Relaxed structures: Im-3m Nb(110) on Pnna BiTaO4(010)

11 cells of Nb(110) on 3 of BiTaO4(010), with [1-13] along [100]; the film is strained by +3.1% and −3.6% in the plane and +0.8% along its normal. The learned potential PET-MAD placed the film on the substrate, for up to three pairs of terminations. DFT then relaxed up to 6 Å on each side of the interface, with the rest of the substrate held and the rest of the film rigid, and the same atoms of each slab alone.

The interface (Bi24Nb55O96Ta24), relaxed in r2SCAN+rVV10:
199
Lattice="0 5.6338 0 -14.8889 0 0 0 0 48" pbc="T T F"
Bi -11.312 4.12 7.053
Bi -6.349 4.12 7.053
Bi -1.386 4.12 7.053
O -10.537 2.3 7.637
O -5.574 2.3 7.637
O -0.611 2.3 7.637
O -14.588 4.998 7.779
O -9.625 4.998 7.779
O -4.662 4.998 7.779
O -12.444 0.697 8.885
O -7.481 0.697 8.885
O -2.518 0.697 8.885
O -12.312 3.676 8.861
O -7.349 3.676 8.861
O -2.386 3.676 8.861
Ta -11.178 1.939 9.438
Ta -6.215 1.939 9.438
Ta -1.252 1.939 9.438
Ta -13.755 4.866 9.521
Ta -8.792 4.866 9.521
Ta -3.829 4.866 9.521
O -9.949 0.692 10.2
O -4.986 0.692 10.2
O -0.023 0.692 10.2
O -14.832 3.455 10.152
O -9.87 3.455 10.152
O -4.907 3.455 10.152
O -12.017 2.343 11.205
O -7.054 2.343 11.205
O -2.091 2.343 11.205
O -12.868 5.131 11.305
O -7.905 5.131 11.305
O -2.942 5.131 11.305
Bi -13.529 1.409 12.402
Bi -8.566 1.409 12.402
Bi -3.603 1.409 12.402
Bi -11.286 4.225 12.402
Bi -6.323 4.225 12.402
Bi -1.36 4.225 12.402
O -11.969 0.492 13.545
O -7.006 0.492 13.545
O -2.043 0.492 13.545
O -12.846 3.309 13.545
O -7.883 3.309 13.545
O -2.92 3.309 13.545
O -14.854 2.023 14.696
O -9.891 2.023 14.696
O -4.928 2.023 14.696
O -9.961 4.84 14.696
O -4.998 4.84 14.696
O -0.035 4.84 14.696
Ta -11.167 0.765 15.341
Ta -6.204 0.765 15.341
Ta -1.241 0.765 15.341
Ta -13.648 3.582 15.341
Ta -8.685 3.582 15.341
Ta -3.722 3.582 15.341
O -12.443 2.023 15.986
O -7.48 2.023 15.986
O -2.517 2.023 15.986
O -12.372 4.84 15.986
O -7.409 4.84 15.986
O -2.446 4.84 15.986
O -10.364 0.492 17.136
O -5.401 0.492 17.136
O -0.438 0.492 17.136
O -14.451 3.309 17.136
O -9.488 3.309 17.136
O -4.525 3.309 17.136
Bi -13.768 1.409 18.28
Bi -8.805 1.409 18.28
Bi -3.842 1.409 18.28
Bi -11.047 4.225 18.28
Bi -6.084 4.225 18.28
Bi -1.121 4.225 18.28
O -10.364 2.325 19.423
O -5.401 2.325 19.423
O -0.438 2.325 19.423
O -14.451 5.142 19.423
O -9.488 5.142 19.423
O -4.525 5.142 19.423
O -12.443 0.793 20.574
O -7.48 0.793 20.574
O -2.517 0.793 20.574
O -12.372 3.61 20.574
O -7.409 3.61 20.574
O -2.446 3.61 20.574
Ta -11.167 2.052 21.219
Ta -6.204 2.052 21.219
Ta -1.241 2.052 21.219
Ta -13.648 4.869 21.219
Ta -8.685 4.869 21.219
Ta -3.722 4.869 21.219
O -14.854 0.793 21.864
O -9.891 0.793 21.864
O -4.928 0.793 21.864
O -9.961 3.61 21.864
O -4.998 3.61 21.864
O -0.035 3.61 21.864
O -11.969 2.325 23.014
O -7.006 2.325 23.014
O -2.043 2.325 23.014
O -12.846 5.142 23.014
O -7.883 5.142 23.014
O -2.92 5.142 23.014
Bi -13.529 1.409 24.158
Bi -8.566 1.409 24.158
Bi -3.603 1.409 24.158
Bi -11.286 4.225 24.158
Bi -6.323 4.225 24.158
Bi -1.36 4.225 24.158
O -1.976 0.539 25.225
O -12.907 3.365 25.206
O -11.982 0.49 25.322
O -6.912 0.53 25.291
O -2.941 3.324 25.309
O -7.997 3.351 25.273
O -14.73 1.86 26.328
O -10.007 1.974 26.472
O -0.202 4.628 26.506
O -10.14 4.723 26.598
O -4.988 4.767 26.56
O -4.779 1.915 26.716
Ta -13.626 3.428 26.909
Ta -1.27 0.675 26.972
Ta -11.186 0.631 27.199
Ta -6.141 0.631 27.167
Ta -8.75 3.416 27.173
Ta -3.702 3.515 27.305
O -7.511 1.96 27.549
O -7.506 4.787 27.632
O -12.728 4.921 27.582
O -12.478 2.085 27.723
O -2.193 2.151 27.679
O -2.454 4.971 27.705
O -9.491 3.226 29.043
O -5.87 0.69 29.136
O -4.377 3.599 29.071
O -11.203 0.3 29.184
Bi -8.843 0.562 29.202
Bi -13.895 0.617 29.269
Bi -3.45 0.825 29.72
O -0.95 0.173 30.636
O -14.423 3.075 30.582
Nb -9.907 3.17 31.023
Nb -6.198 0.841 31.13
Nb -4.677 3.997 31.082
Nb -11.464 5.585 31.146
Nb -12.698 2.451 31.586
Nb -7.335 3.499 31.714
Nb -14.267 4.827 31.717
Nb -0.79 1.965 31.795
Nb -8.787 0.402 31.892
Nb -2.182 4.704 31.918
Nb -3.757 1.68 32.26
Nb -10.835 1.518 33.85
Nb -13.465 0.928 33.912
Nb -12.155 4.036 33.907
Nb -8.188 2.024 34
Nb -5.587 2.53 34.006
Nb -14.841 3.479 34.034
Nb -9.51 4.511 33.981
Nb -6.862 5.077 33.97
Nb -1.362 0.448 34.091
Nb -4.186 5.525 34.136
Nb -2.704 3.078 34.188
Nb -8.822 0.452 36.363
Nb -6.115 0.964 36.363
Nb -3.408 1.476 36.363
Nb -0.701 1.989 36.363
Nb -12.882 2.501 36.363
Nb -10.175 3.013 36.363
Nb -7.468 3.525 36.363
Nb -4.761 4.037 36.363
Nb -2.054 4.549 36.363
Nb -14.236 5.062 36.363
Nb -11.529 5.574 36.363
Nb -1.379 0.452 38.725
Nb -13.56 0.964 38.725
Nb -10.854 1.476 38.725
Nb -8.146 1.988 38.725
Nb -5.439 2.501 38.725
Nb -2.732 3.013 38.725
Nb -0.025 3.525 38.725
Nb -12.207 4.037 38.725
Nb -9.5 4.549 38.725
Nb -6.793 5.061 38.725
Nb -4.086 5.573 38.725
Nb -8.824 0.45 40.967
Nb -6.117 0.962 40.967
Nb -3.41 1.474 40.967
Nb -0.703 1.986 40.967
Nb -12.885 2.498 40.967
Nb -10.178 3.011 40.967
Nb -7.471 3.523 40.967
Nb -4.763 4.035 40.967
Nb -2.057 4.547 40.967
Nb -14.238 5.059 40.967
Nb -11.531 5.572 40.967

The strained slab of Im-3m Nb(110) alone (Nb55), relaxed in r2SCAN+rVV10:
55
Lattice="0 5.6338 0 -14.8889 0 0 0 0 22.4" pbc="T T F"
Nb -8.754 0.385 6.575
Nb -6.046 0.897 6.575
Nb -3.339 1.409 6.575
Nb -0.632 1.921 6.575
Nb -12.814 2.433 6.575
Nb -10.107 2.946 6.575
Nb -7.4 3.458 6.575
Nb -4.693 3.97 6.575
Nb -1.986 4.482 6.575
Nb -14.168 4.994 6.575
Nb -11.461 5.506 6.575
Nb -1.309 0.386 8.841
Nb -13.491 0.898 8.841
Nb -10.784 1.41 8.841
Nb -8.077 1.923 8.841
Nb -5.37 2.435 8.841
Nb -2.662 2.947 8.841
Nb -14.844 3.459 8.841
Nb -12.137 3.971 8.841
Nb -9.43 4.483 8.841
Nb -6.723 4.995 8.841
Nb -4.016 5.508 8.841
Nb -8.752 0.387 11.198
Nb -6.045 0.899 11.198
Nb -3.338 1.411 11.198
Nb -0.631 1.923 11.198
Nb -12.813 2.435 11.198
Nb -10.106 2.947 11.198
Nb -7.399 3.46 11.198
Nb -4.692 3.972 11.198
Nb -1.985 4.484 11.198
Nb -14.167 4.996 11.198
Nb -11.46 5.508 11.198
Nb -1.309 0.386 13.561
Nb -13.491 0.898 13.561
Nb -10.784 1.411 13.561
Nb -8.077 1.923 13.561
Nb -5.37 2.435 13.561
Nb -2.663 2.947 13.561
Nb -14.845 3.459 13.561
Nb -12.138 3.971 13.561
Nb -9.431 4.484 13.561
Nb -6.724 4.996 13.561
Nb -4.016 5.508 13.561
Nb -8.755 0.384 15.802
Nb -6.048 0.896 15.802
Nb -3.341 1.409 15.802
Nb -0.634 1.921 15.802
Nb -12.815 2.433 15.802
Nb -10.108 2.945 15.802
Nb -7.401 3.457 15.802
Nb -4.694 3.969 15.802
Nb -1.987 4.482 15.802
Nb -14.169 4.994 15.802
Nb -11.462 5.506 15.802
